Relaxed structures: Sr3Rh4Zn2

The outermost plane of Rh on both faces of a (001) film of Sr3Rh4Zn2 was replaced by Pd, Ir or Pt. The film has 9 atoms in its cell. They relaxed, at the in-plane lattice that an earlier step gave it.

A (001) film of Sr3Rh4Zn2, about 8 Å thick (on the ordered crystal's own axes), relaxed in PBEsol (VASP):
9
Lattice="4.3207 0 0 -2.1603 5.445 0 0 0 19.2483" pbc="T T F"
Sr 2.16 2.483 6.397
Rh 0 0.178 6.789
Zn 0 4.916 7.747
Rh 2.16 4.208 8.98
Sr 0 1.557 9.624
Rh 0 4.351 10.268
Zn 2.16 3.643 11.501
Rh 0 2.936 12.459
Sr 2.16 0.63 12.851

A (001) film of Sr3Rh4Zn2, about 8 Å thick (on the ordered crystal's own axes), relaxed in r2SCAN (VASP):
9
Lattice="4.3207 0 0 -2.1603 5.445 0 0 0 19.2483" pbc="T T F"
Sr 2.16 2.468 6.315
Rh 0 0.132 6.733
Zn 0 4.899 7.719
Rh 2.16 4.199 8.979
Sr 0 1.557 9.624
Rh 0 4.359 10.27
Zn 2.16 3.659 11.529
Rh 0 2.981 12.515
Sr 2.16 0.645 12.933

A (001) film of Sr3Rh4Zn2, about 8 Å thick (on the ordered crystal's own axes), with Pd for the outermost Rh, relaxed in PBEsol (VASP):
9
Lattice="4.3207 0 0 -2.1603 5.445 0 0 0 19.4741" pbc="T T F"
Sr 2.16 2.567 6.469
Pd 0 0.338 6.867
Zn 0 4.926 7.91
Rh 2.16 4.202 9.047
Sr 0 1.557 9.737
Rh 0 4.357 10.427
Zn 2.16 3.632 11.565
Pd 0 2.776 12.607
Sr 2.16 0.546 13.005

A (001) film of Sr3Rh4Zn2, about 8 Å thick (on the ordered crystal's own axes), with Pd for the outermost Rh, relaxed in r2SCAN (VASP):
9
Lattice="4.3207 0 0 -2.1603 5.445 0 0 0 19.4741" pbc="T T F"
Sr 2.16 2.556 6.376
Pd 0 0.314 6.818
Zn 0 4.911 7.891
Rh 2.16 4.187 9.044
Sr 0 1.557 9.737
Rh 0 4.371 10.43
Zn 2.16 3.647 11.583
Pd 0 2.799 12.656
Sr 2.16 0.558 13.098

A (001) film of Sr3Rh4Zn2, about 8 Å thick (on the ordered crystal's own axes), with Ir for the outermost Rh, spin-polarized, relaxed in PBEsol (VASP):
9
Lattice="4.3207 0 0 -2.1603 5.445 0 0 0 19.4741" pbc="T T F"
Sr 2.16 2.472 6.469
Ir 0 0.174 6.913
Zn 0 4.938 7.868
Rh 2.16 4.224 9.089
Sr 0 1.557 9.737
Rh 0 4.334 10.386
Zn 2.16 3.621 11.606
Ir 0 2.94 12.561
Sr 2.16 0.641 13.005

A (001) film of Sr3Rh4Zn2, about 8 Å thick (on the ordered crystal's own axes), with Ir for the outermost Rh, spin-polarized, relaxed in r2SCAN (VASP) (doubtful):
9
Lattice="4.3207 0 0 -2.1603 5.445 0 0 0 19.4741" pbc="T T F"
Sr 2.16 2.427 6.369
Ir 0 0.128 6.869
Zn 0 4.883 7.82
Rh 2.16 4.208 9.081
Sr 0 1.557 9.737
Rh 0 4.351 10.393
Zn 2.16 3.675 11.654
Ir 0 2.985 12.606
Sr 2.16 0.687 13.105

A (001) film of Sr3Rh4Zn2, about 8 Å thick (on the ordered crystal's own axes), with Pt for the outermost Rh, relaxed in PBEsol (VASP):
9
Lattice="4.3207 0 0 -2.1603 5.445 0 0 0 19.4741" pbc="T T F"
Sr 2.16 2.545 6.446
Pt 0 0.358 6.901
Zn 0 4.971 7.911
Rh 2.16 4.204 9.067
Sr 0 1.557 9.737
Rh 0 4.354 10.407
Zn 2.16 3.588 11.563
Pt 0 2.755 12.573
Sr 2.16 0.568 13.028

A (001) film of Sr3Rh4Zn2, about 8 Å thick (on the ordered crystal's own axes), with Pt for the outermost Rh, relaxed in r2SCAN (VASP):
9
Lattice="4.3207 0 0 -2.1603 5.445 0 0 0 19.4741" pbc="T T F"
Sr 2.16 2.533 6.359
Pt 0 0.335 6.855
Zn 0 4.953 7.89
Rh 2.16 4.183 9.067
Sr 0 1.557 9.737
Rh 0 4.376 10.407
Zn 2.16 3.606 11.584
Pt 0 2.778 12.619
Sr 2.16 0.581 13.115
